Relaxed crystal structures

Cu4Te5S (Pmmn), relaxed in r2SCAN:
{"group": "Pmmn", "origin": 2, "cell": {"a": 8.037, "b": 8.735, "c": 6.651}, "sites": [["Cu", "4e", 0.25, 0.5197, 0.0118], ["Cu", "4f", 0.5257, 0.25, 0.5931], ["Te", "2a", 0.25, 0.25, 0.792], ["Te", "8g", 0.003, 0.592, 0.7516], ["S", "2b", 0.25, 0.75, 0.2049]]}

Ag4Te5S (Pmmn), relaxed in r2SCAN:
{"group": "Pmmn", "origin": 2, "cell": {"a": 8.552, "b": 8.898, "c": 7.352}, "sites": [["Ag", "4e", 0.25, 0.5142, 0.0021], ["Ag", "4f", 0.526, 0.25, 0.5931], ["Te", "2a", 0.25, 0.25, 0.7965], ["Te", "8g", -0.001, 0.5964, 0.7525], ["S", "2b", 0.25, 0.75, 0.1921]]}

Au4Se5S (Pmmn), relaxed in r2SCAN:
{"group": "Pmmn", "origin": 2, "cell": {"a": 7.968, "b": 8.369, "c": 6.854}, "sites": [["Au", "4e", 0.25, 0.4974, -0.0393], ["Au", "4f", 0.5655, 0.25, 0.5857], ["Se", "2a", 0.25, 0.25, 0.7483], ["Se", "8g", -0.02, 0.6096, 0.7539], ["S", "2b", 0.25, 0.75, 0.1468]]}

Ag4Se5S (Pmmn), relaxed in r2SCAN:
{"group": "Pmmn", "origin": 2, "cell": {"a": 8.166, "b": 8.253, "c": 7.075}, "sites": [["Ag", "4e", 0.25, 0.5041, -0.0004], ["Ag", "4f", 0.5158, 0.25, 0.5829], ["Se", "2a", 0.25, 0.25, 0.7858], ["Se", "8g", -0.0011, 0.6092, 0.7665], ["S", "2b", 0.25, 0.75, 0.1999]]}

Cu2Te3 (Pmma), relaxed in r2SCAN:
{"group": "Pmma", "cell": {"a": 8.928, "b": 4.095, "c": 6.856}, "sites": [["Cu", "2a", 0, 0, 0], ["Cu", "2f", 0.25, 0.5, 0.4347], ["Te", "2e", 0.25, 0, 0.2164], ["Te", "4j", 0.0944, 0.5, 0.7599]]}

Cu2Se3 (Pmma), relaxed in r2SCAN:
{"group": "Pmma", "cell": {"a": 8.134, "b": 3.816, "c": 6.424}, "sites": [["Cu", "2a", 0, 0, 0], ["Cu", "2f", 0.25, 0.5, 0.4315], ["Se", "2e", 0.25, 0, 0.2173], ["Se", "4j", 0.1042, 0.5, 0.7658]]}
